Relaxed structures: amorphous Sb8Te75Se17

A learned potential made each cell by melting and quenching, and DFT then relaxed it at 0 K.

A cell of the glass, with its volume free (8 Sb, 17 Se and 75 Te atoms), relaxed in r2SCAN+rVV10:
100
Lattice="15.218 0 0 0 15.218 0 0 0 15.218" pbc="T T T"
Te 11.446 14.595 0.003
Se 14.504 4.706 0.05
Te 7.713 9.455 0.099
Te 0.593 13.889 0.406
Te 6.96 4.101 0.575
Te 9.352 5.755 0.689
Te 3.702 3.345 0.813
Te 3.451 9.489 0.753
Te 5.09 0.901 1.297
Te 12.534 9.95 1.39
Te 5.88 12.99 1.486
Te 9.439 0.822 1.641
Te 13.26 13.219 1.577
Te 12.472 7.187 1.729
Te 11.557 2.604 2.307
Te 8.444 12.309 2.36
Te 3.789 11.447 2.776
Sb 3.529 6.511 2.894
Se 0.847 6.937 2.854
Te 1.612 14.812 2.942
Te 7.263 2.524 2.977
Te 10.147 4.601 3.367
Te 6.673 6.309 3.388
Te 0.882 10.477 3.432
Te 0.665 3.857 3.608
Te 3.445 3.737 3.917
Te 6.762 8.988 3.949
Te 9.545 8.675 3.966
Te 11.571 12.257 4.242
Te 15.097 1.243 4.296
Te 12.802 7.806 4.447
Te 7.767 14.788 4.835
Te 4.678 14.876 4.847
Se 10.64 14.571 4.854
Se 3.618 7.682 5.195
Sb 1.011 8.101 5.165
Te 0.949 12.546 5.359
Te 12.831 5.241 5.509
Te 9.994 10.601 5.907
Te 4.382 12.399 6.046
Te 0.29 5.124 6.527
Te 6.767 5.397 6.476
Te 9.106 3.442 6.836
Te 3.82 1.169 7.15
Te 7 12.415 7.073
Te 11.894 2.153 7.243
Te 9.303 7.096 7.188
Te 1.262 0.087 7.325
Te 7.479 1.285 7.361
Sb 10.846 14.79 7.642
Te 0.389 11.026 7.696
Te 11.764 8.719 7.796
Te 6.41 9.842 7.906
Se 13.074 13.475 8.004
Te 3.244 5.205 8.213
Te 2.449 9.355 8.518
Se 9.525 12.135 8.89
Te 0.283 6.479 9.096
Te 5.976 5.357 9.27
Te 15.145 2.478 9.419
Te 1.463 13.631 9.581
Te 2.704 2.822 9.763
Te 4.451 10.742 9.835
Te 6.125 2.42 9.908
Te 9.051 6.345 9.89
Te 12.919 7.203 9.92
Sb 12.204 11.835 9.936
Se 5.827 14.84 10.123
Te 11.35 4.846 10.272
Te 11.732 0.605 10.375
Sb 8.706 10.114 10.361
Te 9.29 1.981 10.921
Se 14.672 11.414 11.141
Sb 8.16 14.033 11.072
Se 14.241 3.621 11.543
Te 2.028 0.199 11.644
Se 7.074 11.674 11.699
Se 11.552 13.651 11.795
Se 10.676 10.385 12.344
Se 1.567 8.922 12.408
Te 2.645 11.216 12.381
Sb 2.111 5.128 12.521
Te 4.517 14.513 12.62
Te 3.821 7.385 12.923
Te 7.963 7.967 12.95
Te 13.413 1.706 13.095
Te 6.242 5.603 13.096
Te 4.229 3.291 13.181
Se 13.749 8.019 13.185
Te 11.175 7.96 13.263
Te 14.001 12.008 13.512
Te 9.217 1.876 13.805
Te 7.639 14.708 13.857
Te 4.973 10.621 14.002
Se 10.888 4.6 14.379
Se 1.343 5.821 14.923
Sb 14.865 9.621 14.889
Te 9.456 11.668 15.038
Se 3.443 14.471 15.128
Te 15.134 2.203 15.205

A cell of the glass, with its volume free (8 Sb, 17 Se and 75 Te atoms), relaxed in r2SCAN+rVV10:
100
Lattice="15.3382 0 0 0 15.3382 0 0 0 15.3382" pbc="T T T"
Te 10.458 4.269 0.132
Te 7.712 4.076 0.212
Te 10.703 14.726 0.215
Te 3.191 3.783 0.425
Te 12.24 9.113 0.574
Te 7.64 7.596 0.674
Te 3.129 11.783 0.798
Te 14.35 3.79 0.985
Te 0.616 14.997 1.267
Te 0.157 8.259 1.75
Te 5.302 8.635 1.811
Te 13.33 1.404 1.966
Te 9.699 11.094 2.027
Te 5.948 13.315 2.018
Te 7.94 0.046 2.253
Te 2.87 0.846 2.34
Te 10.709 2.64 2.477
Te 5.031 4.335 2.515
Te 0.959 4.803 2.757
Te 9.299 8.099 2.767
Te 0.095 12.77 3.056
Se 2.721 9.788 3.417
Te 12.75 13.399 3.514
Te 3.811 6.358 3.914
Te 7.701 11.563 4.069
Te 11.944 4.907 4.241
Te 0.075 9.527 4.241
Te 4.09 13.557 4.193
Te 8.993 5.515 4.267
Se 12.58 9.169 4.429
Te 9.402 14.242 4.502
Sb 1.568 1.949 4.63
Te 14.852 5.26 5.127
Te 4.274 10.945 5.083
Se 10.715 1.12 5.196
Sb 13.209 0.298 5.341
Se 4.057 2.34 5.495
Se 9.348 10.378 5.771
Te 12.3 7.198 5.982
Se 1.074 15.243 6.258
Te 3.451 5.299 6.548
Te 13.551 11.871 6.548
Te 9.452 6.916 6.592
Te 6.764 14.415 6.657
Te 6.129 7.93 6.862
Te 10.549 12.379 6.876
Te 1.03 11.368 7.115
Te 13.418 2.845 7.487
Te 3.332 7.888 7.559
Te 6.814 10.538 7.577
Se 12.951 14.36 7.691
Te 0.782 1.831 7.93
Te 4.009 1.877 8.003
Te 4.327 14.359 8.103
Te 8.524 0.408 8.287
Te 0.114 7.121 8.622
Te 4.252 11.22 8.623
Se 12.948 10.675 8.774
Se 11.973 1.278 8.895
Te 6.353 4.384 9.056
Te 0.033 9.937 9.396
Se 8.523 5.671 9.523
Te 12.373 5.58 9.778
Te 9.992 9.337 9.794
Sb 9.875 13.799 9.881
Te 0.487 14.542 10.31
Te 6.671 2.088 10.602
Se 2.836 5.049 10.721
Se 7.816 12.422 10.678
Sb 4.462 7.061 10.839
Te 10.825 3.758 11.13
Te 14.945 3.518 11.246
Sb 5.845 14.084 11.161
Te 4.061 11.87 11.34
Sb 0.713 6.465 11.388
Te 12.727 0.222 11.528
Te 7.91 8.974 11.537
Te 2.565 0.695 11.552
Te 2.457 8.866 11.613
Se 13.873 9.01 11.735
Se 10.126 0.33 11.837
Sb 11.642 7.643 11.797
Te 8.536 6.262 12.007
Te 0.384 12.298 12.018
Te 13.054 11.624 12.772
Te 5.103 2.714 12.856
Sb 12.759 3.581 13.197
Te 0.958 2.125 13.281
Se 5.185 6.641 13.468
Te 9.2 13.435 13.641
Se 12.997 6.095 13.687
Se 5.932 13.902 13.845
Te 10.51 9.554 13.863
Te 3.356 13.717 14.13
Te 13.137 14.23 14.154
Te 6.91 1.554 14.615
Te 2.976 6.334 14.71
Te 4.198 9.591 14.773
Te 14.735 10.238 15.286
Te 7.894 11.453 15.284

A cell of the glass, with its volume free (8 Sb, 17 Se and 75 Te atoms), relaxed in r2SCAN+rVV10:
100
Lattice="15.1874 0 0 0 15.1874 0 0 0 15.1874" pbc="T T T"
Te 12.595 3.105 0.084
Te 11.39 12.451 0.117
Sb 6.81 9.384 0.307
Se 7.233 12.018 0.308
Te 6.253 1.824 0.849
Sb 9.117 2.33 0.841
Se 9.038 8.416 1.261
Te 5.233 4.939 1.451
Te 15.148 7.443 1.727
Te 2.089 0.86 1.796
Se 0.049 11.317 1.828
Te 3.215 13.415 1.809
Te 12.474 6.156 1.865
Te 2.12 9.663 1.874
Te 9.067 4.922 2.046
Se 4.172 7.256 2.241
Te 0.957 3.928 2.319
Te 9.935 12.009 2.481
Te 14.225 0.083 2.729
Sb 13.387 3.536 2.829
Te 13.425 9.775 2.874
Te 5.55 14.008 3.092
Te 11.417 0.516 3.26
Se 6.721 10.569 3.472
Sb 8.773 9.004 3.797
Te 8.249 1.592 4.295
Te 12.087 11.83 4.27
Sb 5.153 8.641 4.421
Te 11.558 7.123 4.466
Te 0.471 7.67 4.563
Te 9.678 3.941 4.681
Se 7.212 7.067 4.761
Te 3.01 11.53 4.844
Te 5.274 4.138 4.945
Te 3.209 6.119 5.074
Te 1.003 3.336 5.245
Te 3.437 2.014 5.264
Te 13.986 5.721 5.528
Te 0.016 14.936 5.523
Te 4.509 13.797 5.695
Te 11.723 14.669 5.834
Se 9.241 13.617 5.986
Te 14.977 12.278 6.495
Te 6.605 1.59 6.569
Se 2.81 10.356 7.137
Te 10.272 10.852 7.088
Te 10.893 8.066 7.371
Te 6.498 11.871 7.535
Te 13.371 2.647 7.578
Te 5.12 9.318 7.568
Te 10.795 1.437 7.726
Te 2.377 6.375 7.797
Te 8.413 6.919 8.014
Te 8.004 14.72 7.984
Te 1.114 3.943 8.264
Te 1.528 0.406 8.4
Te 13.004 12.648 8.393
Te 3.638 13.866 8.918
Te 12.549 4.921 9.024
Te 5.493 5.537 9.347
Te 14.528 8.1 9.268
Te 8.454 10.85 9.265
Se 8.955 3.222 9.354
Te 5.355 0.921 9.56
Te 14.52 14.331 10.276
Se 8.97 6.83 10.546
Te 11.962 7.881 10.486
Te 6.765 3.495 10.74
Te 0.015 10.293 10.705
Te 2.69 2.415 10.802
Se 10.609 13.28 10.79
Sb 10.737 4.094 11.092
Te 6.386 7.635 11.14
Te 3.52 8.72 11.145
Sb 9.464 0.364 11.401
Te 15.091 2.257 11.426
Te 6.147 12.212 11.446
Te 1.806 6.554 11.548
Se 11.668 1.688 11.744
Te 1.825 13.133 11.657
Se 14.32 4.652 12.08
Te 12.736 13.142 12.265
Se 12.993 7.379 12.787
Se 8.046 9.19 13.191
Sb 8.447 11.946 13.224
Te 6.126 0.837 13.441
Te 3.637 2.565 13.443
Te 4.113 12.214 13.352
Te 14.717 9.669 13.539
Se 9.024 3.406 13.66
Se 8.71 14.866 13.837
Te 3.151 9.463 13.925
Te 0.355 12.519 13.989
Te 5.837 5.957 14.105
Te 8.662 5.868 14.23
Te 2.501 6.304 14.228
Te 11.948 9.867 14.159
Te 1.06 1.124 14.358
Te 15.078 4.789 14.591
Te 13.421 0.449 14.953

A cell of the glass, with its volume free (8 Sb, 17 Se and 75 Te atoms), relaxed in r2SCAN+rVV10:
100
Lattice="15.2455 0 0 0 15.2455 0 0 0 15.2455" pbc="T T T"
Te 4.702 7.781 0.221
Te 9.067 4.297 0.308
Te 8.978 11.454 0.422
Te 0.9 8.534 0.466
Sb 6.712 13.163 0.913
Te 0.244 1.436 1.053
Te 10.41 1.883 1.089
Se 5.467 10.933 1.437
Te 1.157 12.653 1.622
Te 14.639 10.52 1.669
Te 12.068 14.327 1.689
Te 2.881 1.153 2.102
Te 13.478 6.67 2.099
Te 9.18 7.343 2.212
Te 2.636 5.095 2.404
Te 8.206 9.656 3.345
Te 14.378 4.307 3.402
Te 5.213 4.815 3.371
Te 5.96 0.331 3.669
Te 11.585 7.796 3.706
Te 2.489 8.328 3.835
Te 11.211 3.234 3.949
Te 3.755 13.846 3.865
Te 8.435 2.783 4.308
Te 10.373 14.332 4.421
Te 12.866 0.502 4.554
Te 12.168 11.689 4.866
Te 0.739 1.563 4.982
Te 5.08 2.645 5.028
Te 2.032 10.629 5.311
Te 14.361 13.383 5.343
Se 13.784 9.562 5.35
Te 2.151 6.202 5.626
Te 6.934 8.545 5.594
Te 4.64 11.685 5.695
Te 14.641 5.643 5.817
Se 7.678 12.677 5.801
Te 9.281 6.327 6.172
Te 11.436 4.407 6.657
Te 2.599 14.944 6.723
Se 10.138 0.077 6.916
Sb 8.608 10.444 6.998
Sb 8.594 2.658 7.172
Se 7.273 5.088 7.244
Se 6.486 1.049 7.412
Sb 0.915 3.021 7.5
Te 13.486 2.047 7.869
Te 13.332 9.456 7.872
Sb 8.182 14.059 8.093
Se 4.403 4.118 8.178
Te 3.747 7.923 8.274
Te 14.024 13.673 8.333
Te 3.96 12.9 8.377
Te 9.722 7.844 8.62
Se 6.418 7.897 8.694
Te 0.026 11.254 8.713
Se 10.263 12.161 8.761
Se 1.936 1.029 8.909
Te 15.033 6.851 9.06
Te 6.701 10.428 9.14
Sb 5.045 1.986 9.601
Te 11.19 5 9.734
Se 3.046 9.5 10.104
Se 12.717 2.879 10.176
Se 9.383 0.375 10.329
Te 0.904 4.573 10.383
Sb 3.615 5.334 10.376
Se 7.348 2.915 10.54
Te 12.938 6.869 10.872
Te 10.431 13.474 10.973
Te 3.168 14.171 11.055
Te 11.979 10.522 11.206
Te 13.463 13.665 11.304
Te 9.229 9.236 11.455
Te 6.805 7.403 11.779
Te 14.714 0.813 12.05
Se 3.926 3.233 11.979
Te 5.671 14.961 12.01
Te 3.429 8.301 12.461
Te 1.625 12.173 12.52
Sb 6.572 4.141 12.671
Te 5.258 10.672 12.802
Se 9.344 4.088 13.033
Te 0.581 9.145 13.017
Te 10.476 7.346 13.216
Te 7.086 12.881 13.281
Te 12.654 4.134 13.426
Te 13.162 10.718 13.714
Te 12.735 1.468 14.133
Te 1.261 2.9 14.129
Se 14.913 4.88 14.468
Te 0.505 14.044 14.454
Te 7.292 7.401 14.577
Te 10.756 13.394 14.643
Te 8.572 0.364 14.719
Te 4.139 0.578 14.845
Te 3.612 11.58 14.896
Te 3.426 5.325 14.982
Te 6.335 2.382 15.193
Te 11.485 8.989 15.182

A cell of the glass, with its volume free (8 Sb, 17 Se and 75 Te atoms), relaxed in r2SCAN+rVV10:
100
Lattice="15.2177 0 0 0 15.2177 0 0 0 15.2177" pbc="T T T"
Se 10.415 0.575 0.231
Te 7.885 9.676 0.337
Te 0.708 4.433 0.588
Se 12.771 3.293 0.729
Te 3.144 5.847 0.793
Sb 12.959 0.667 0.884
Sb 10.176 3.158 0.901
Se 4.765 3.406 0.891
Te 6.515 7.203 0.955
Te 4.804 15.155 1.044
Te 1.386 8.129 1.142
Te 12.357 12.173 1.139
Te 0.975 13.438 1.201
Te 1.216 1.836 1.256
Te 13.173 7.183 1.284
Se 3.994 10.926 1.252
Te 10.413 6.493 1.384
Sb 8.662 13.852 1.968
Sb 3.532 13.09 2.567
Te 14.882 11.37 2.657
Se 7.288 11.863 3.102
Te 5.21 3.245 3.381
Se 12.541 0.545 3.481
Se 9.852 2.812 3.5
Te 11.184 12.697 3.645
Te 8.073 4.766 3.747
Te 6.402 7.674 3.723
Te 9.824 10.272 3.735
Te 2.01 8.757 3.851
Te 2.771 1.928 4.154
Sb 14.427 2.19 4.208
Te 10.064 6.849 4.174
Te 7.621 0.774 4.433
Te 12.703 4.469 4.546
Te 14.852 6.237 4.468
Te 3.869 6.837 4.532
Te 12.232 9.088 4.624
Se 4.722 11.036 5.083
Se 5.606 14.59 5.214
Te 1.181 14.285 5.25
Te 15.046 11.893 5.583
Sb 6.908 12.348 5.671
Se 1.219 4.926 5.974
Te 9.741 14.829 6.129
Te 14.844 0.887 6.722
Te 3.629 2.432 6.844
Te 7.248 3.926 6.895
Te 3.788 9.67 7.036
Te 9.996 3.271 7.058
Te 7.81 7.849 7.31
Te 11.006 5.858 7.405
Te 11.726 9.487 7.447
Se 9.01 10.083 7.47
Te 14.746 9.086 8.006
Se 12.728 2.647 8.133
Te 12.2 13.553 8.104
Te 3.959 15.202 8.055
Se 0.711 5.514 8.215
Te 8.205 14.677 8.425
Te 0.226 11.65 8.603
Te 3.227 11.668 8.905
Se 9.22 6.674 9.063
Te 2.425 7.206 9.076
Te 6.299 11.337 9.147
Te 4.803 5.727 9.414
Te 6.645 3.105 9.559
Te 1.385 2.628 9.708
Te 1.725 15.084 9.767
Te 12.656 4.464 9.926
Sb 10.261 12.41 9.915
Te 12.451 0.433 10.025
Te 8.951 1.604 10.06
Te 11.535 9.979 10.753
Te 7.147 8.465 11.008
Te 7.155 12.75 11.391
Te 4.114 9.408 11.47
Se 5.337 14.527 11.533
Te 1.211 9.704 11.701
Te 4.042 5.234 12.13
Te 11.108 14.103 12.064
Te 13.038 2.925 12.224
Te 0.668 3.24 12.292
Te 13.407 7.146 12.473
Te 9.268 9.731 12.452
Te 3.355 13.027 12.509
Te 5.003 2.735 12.701
Te 9.681 3.363 12.71
Te 7.142 6.289 12.837
Te 14.983 15.172 12.867
Te 9.962 6.108 13.038
Te 0.865 7.279 13.038
Te 14.022 12.503 13.171
Se 4.396 8.765 13.913
Te 1.204 11.345 14.129
Te 2.33 15.194 14.15
Te 7.243 3.204 14.333
Sb 5.599 11.103 14.424
Te 12.692 8.972 14.457
Te 9.678 12.27 14.929
Se 6.773 13.919 15.202

A cell of the glass, with its volume free (8 Sb, 17 Se and 75 Te atoms), relaxed in r2SCAN+rVV10:
100
Lattice="15.2737 0 0 0 15.2737 0 0 0 15.2737" pbc="T T T"
Te 13.458 12.127 0.229
Te 3.164 1.429 0.304
Se 13.466 3.882 0.412
Te 9.106 9.928 0.721
Te 11.336 0.716 0.833
Te 7.673 2.175 0.888
Te 4.906 5.836 1.422
Te 4.993 14.226 1.431
Te 5.515 9.666 1.907
Se 10.257 4.749 2.233
Se 15.125 7.587 2.158
Te 1.825 15.168 2.155
Sb 2.335 8.527 2.265
Te 12.297 13.536 2.279
Te 1.805 11.315 2.396
Te 9.346 13.06 2.398
Te 0.095 4.231 2.533
Te 14.845 1.515 2.889
Se 7.008 6.753 2.88
Te 6.365 12.24 2.881
Te 4.071 3.711 3.015
Sb 11.738 3.013 3.563
Te 5.904 0.43 3.68
Te 7.968 4.596 3.788
Se 10.976 7.829 3.803
Se 2.083 4.615 4.4
Se 9.728 1.632 4.539
Te 14.02 10.548 4.512
Te 14.835 7.969 4.685
Te 11.185 10.168 4.701
Te 4.694 9.955 5.214
Sb 1.54 1.383 5.298
Se 0.747 14.118 5.266
Se 10.742 13.417 5.463
Te 3.955 7.353 5.644
Se 12.27 4.53 5.659
Te 4.758 14.187 5.79
Te 5.696 4.486 5.963
Te 7.396 9.678 5.977
Sb 10.515 6.442 6.052
Te 8.242 13.9 6.055
Te 12.219 0.149 6.239
Se 6.669 2.176 6.616
Sb 9.097 3.115 6.598
Se 14.971 2.23 6.98
Te 14.341 13.956 7.181
Te 3.685 0.984 7.315
Sb 0.447 4.718 7.346
Se 12.123 7.668 7.657
Te 10.344 9.523 7.725
Te 15.041 10.844 7.727
Te 1.189 8.395 7.77
Te 7.73 11.782 7.811
Te 7.006 5.938 8.047
Te 4.516 7.17 8.464
Te 4.429 12.392 8.844
Te 9.571 1.569 8.911
Te 11.85 3.468 8.966
Te 2.643 3.813 9.032
Se 14.083 5.258 9.23
Te 11.644 13.362 9.503
Te 5.557 14.822 9.75
Te 2.165 13.641 9.96
Te 0.838 1.894 10.061
Te 9.118 8.209 10.068
Te 6.766 9.655 10.22
Te 0.666 7.468 10.282
Te 0.39 11.571 10.391
Te 13.266 0.177 10.572
Se 5.942 2.51 10.56
Te 8.022 13.767 10.652
Sb 8.27 3.818 10.88
Se 13.046 9.585 10.876
Te 2.66 9.284 11.277
Te 11.377 11.441 11.442
Te 10.947 5.673 11.563
Te 12.271 2.93 11.712
Te 4.616 7.195 11.691
Te 2.788 5.027 12.166
Te 7.321 11.582 12.206
Te 9.631 1.671 12.522
Te 1.049 2.372 12.79
Sb 5.354 3.027 13.031
Se 7.163 4.858 13.103
Te 13.321 13.894 13.099
Te 14.348 9.206 13.157
Te 2.801 15.192 13.202
Te 7.13 0.724 13.869
Te 4.168 12.625 13.976
Te 8.232 8.248 14.063
Te 14.07 5.911 14.231
Te 11.313 6.631 14.211
Te 13.649 1.13 14.457
Te 5.405 8.76 14.512
Te 2.139 8.603 14.676
Te 12.058 9.514 14.761
Te 2.129 5.66 14.869
Te 1.734 11.703 14.926
Te 10.06 3.271 15.044
Te 9.096 12.567 14.966
